Relaxed surfaces of Ag2Ga3Mg2NaS8 (P2)

Miller indices refer to the conventional cell with roughly a = 5.8 Å, b = 10.6 Å, c = 5.8 Å, beta = 90.2°. A slab's termination, or an adsorbate's site, needn't be the most stable one. Unless it was free, the lattice is the bulk crystal's, which may come from another functional.

A (021) slab (6 Ag, 9 Ga, 6 Mg, 3 Na and 24 S atoms), relaxed in r2SCAN with the first 16 atoms held:
48
Lattice="5.7315 0 0 0.0458 15.7952 0 0 0 24.967" pbc="T T F"
S 4.269 9.279 11.367
S 4.49 12.98 11.353
Ag 5.709 3.214 11.509
Ag 5.72 7.169 11.515
Ga 5.731 11.083 11.479
S 4.082 5.258 11.58
Mg 5.743 15.117 11.569
S 4.23 1.203 11.797
Mg 2.854 8.969 13.416
S 1.241 10.854 13.366
Ga 2.831 1.197 13.549
Ga 2.843 5.055 13.453
Na 2.866 13.018 13.522
S 1.478 15.242 13.46
S 1.604 3.173 13.554
S 1.439 6.906 13.614
S 4.778 1.333 7.263
S 4.275 13.508 7.385
S 3.984 9.33 7.514
S 4.097 5.301 7.702
Mg 5.546 3.463 8.016
Ag 5.266 11.355 7.999
Ga 5.495 15.208 8.015
Ag 5.375 7.398 8.208
Na 2.953 1.377 9.321
Ga 2.916 9.221 9.409
Mg 2.934 13.053 9.379
S 1.394 15.017 9.538
S 1.53 3.572 9.618
Ga 2.865 5.377 9.551
S 1.656 7.329 9.652
S 1.456 11.049 9.664
S 4.257 5.073 15.305
Ga 5.709 6.945 15.45
S 4.404 8.817 15.374
S 4.079 1.039 15.515
Mg 5.736 10.887 15.507
Ag 0.055 2.979 15.611
Ag 0.255 14.956 15.626
S 4.385 12.935 15.724
Mg 2.31 4.718 16.78
Ga 2.42 0.925 16.975
Ga 2.591 12.928 16.962
S 1.02 6.63 17.392
S 1.485 11.12 17.444
Na 2.764 8.724 17.553
S 1.448 2.706 17.785
S 1.677 14.807 17.817

A (10-1) slab (6 Ag, 9 Ga, 6 Mg, 3 Na and 24 S atoms), relaxed in r2SCAN with the first 16 atoms held:
48
Lattice="8.1238 0 0 0 10.8605 0 0 0 25.2355" pbc="T T F"
S 6.213 3.937 11.456
S 2.213 9.557 11.483
Mg 4.058 5.212 11.614
Ga 8.12 5.258 11.614
Ag 8.12 10.731 11.614
Ga 4.058 10.825 11.614
S 5.902 9.557 11.746
S 1.902 3.937 11.773
S 3.916 1.327 13.495
S 7.966 6.471 13.527
Ga 2.026 2.547 13.637
Ag 6.087 2.594 13.637
Na 2.026 8.073 13.637
Mg 6.087 8.098 13.637
S 4.209 6.471 13.747
S 0.135 1.327 13.78
S 2.144 4.012 7.126
S 6.268 9.697 7.072
S 1.811 9.495 7.53
S 5.905 3.818 7.68
Ag 4.075 10.451 7.855
Ga 8.036 10.547 7.941
Mg 0.059 4.798 8.1
Ga 3.905 4.819 8.139
S 8.096 1.444 9.403
Ag 2.171 2.873 9.43
Na 6.088 8.23 9.389
S 3.96 6.527 9.529
Mg 2.028 8.143 9.543
Ga 6.101 2.519 9.626
S 4.191 1.344 9.731
S 0.119 6.534 9.728
S 2.107 3.965 15.436
S 6.257 9.623 15.512
Mg 8.044 5.235 15.744
Ga 4.019 5.31 15.716
Ga 0.045 10.79 15.704
S 5.906 3.915 15.775
S 1.97 9.636 15.873
Ag 4.159 0.158 16.025
Ga 5.952 2.161 17.219
Ag 2.207 2.229 17.266
Mg 1.857 7.666 17.268
S 3.911 6.498 17.54
S 7.974 1.28 17.553
S 8.084 6.452 17.715
Na 6.06 8.128 17.796
S 4.251 1.377 18.279

A (120) slab (6 Ag, 9 Ga, 6 Mg, 3 Na and 24 S atoms), relaxed in r2SCAN with the first 16 atoms held:
48
Lattice="5.7345 0 0 -0.0457 15.7907 0 0 0 24.9498" pbc="T T F"
Ga 5.712 0.544 11.387
S 4.473 2.511 11.43
Ga 5.7 4.489 11.39
S 4.26 6.223 11.352
Ag 5.689 8.41 11.418
S 4.207 14.595 11.41
Na 5.677 12.318 11.459
S 4.025 10.286 11.577
S 1.436 0.615 13.125
Mg 2.833 2.656 13.324
S 1.193 4.556 13.367
Ag 2.822 6.537 13.395
Mg 2.799 14.382 13.448
Ga 2.81 10.426 13.457
S 1.595 12.31 13.495
S 1.383 8.594 13.598
S 4.378 2.038 7.023
S 3.74 6.014 7.426
Na 5.649 7.9 7.368
S 4.354 10.418 7.5
S 4.346 14.146 7.497
Ga 5.34 0.372 7.918
Ag 5.301 4.224 8.026
Ga 5.399 12.195 8.057
Ag 3.154 2.487 9.175
S 1.512 12.247 9.237
S 1.266 0.482 9.432
Ga 2.857 6.268 9.421
Mg 2.762 14.319 9.443
S 1.545 8.104 9.491
Mg 2.884 10.077 9.47
S 1.446 4.361 9.682
S 4.285 2.889 15.286
Ga 5.652 4.709 15.306
S 4.484 6.679 15.328
S 4.234 10.446 15.309
Ga 0.004 8.761 15.428
S 4.065 14.465 15.487
Na 0.081 0.652 15.638
Ag 0.156 12.519 15.657
Mg 2.403 6.841 16.589
Mg 2.645 2.759 17.021
Ag 2.321 10.828 16.952
S 1.284 4.736 17.109
Ga 2.496 14.55 17.053
S 1.102 8.644 17.361
S 1.777 0.731 17.753
S 1.393 12.884 17.869

A (110) slab (6 Ag, 9 Ga, 6 Mg, 3 Na and 24 S atoms), relaxed in r2SCAN with the first 20 atoms held:
48
Lattice="5.7345 0 0 -0.0229 12.28 0 0 0 29.3428" pbc="T T F"
Ag 2.822 3.056 11.772
Na 5.677 9.153 11.795
S 4.207 11.325 12.479
S 1.383 4.939 12.625
Ga 5.689 0.699 13.016
Ga 2.81 6.719 13.079
S 4.45 2.548 13.688
S 1.595 8.491 13.721
Ga 5.677 4.435 14.285
Mg 2.799 10.468 14.341
S 1.413 0.209 14.685
S 4.237 6.09 14.806
Mg 2.81 2.078 15.528
Ag 5.666 8.14 15.57
S 1.17 3.863 16.179
S 4.002 9.865 16.323
Ag 2.799 5.731 16.841
Na 5.654 11.828 16.864
S 4.207 1.72 17.548
S 1.36 7.614 17.694
S 4.572 8.519 7.55
S 1.513 2.097 7.706
S 1.543 5.846 8.381
Ga 5.455 10.171 8.539
Ga 2.442 3.887 8.604
S 4.375 12.175 8.575
Mg 2.887 7.765 9.109
Ga 5.644 1.697 9.192
S 1.569 9.866 9.729
S 4.342 3.506 9.779
Ag 0.071 5.656 10.397
Mg 2.814 11.825 10.459
S 1.149 1.241 11.151
S 3.98 7.174 11.232
Ga 5.664 3.322 18.065
Ga 2.769 9.427 18.138
S 4.46 5.231 18.735
S 1.62 11.217 18.909
Ga 5.695 7.12 19.419
Mg 3.011 0.898 19.514
S 1.332 2.778 19.753
S 4.354 8.921 19.853
Mg 2.378 4.905 19.975
Ag 5.337 11.348 20.365
Ag 2.694 7.823 21.084
S 0.928 6.311 21.329
S 4.002 0.621 21.65
Na 0.96 1.188 22.073
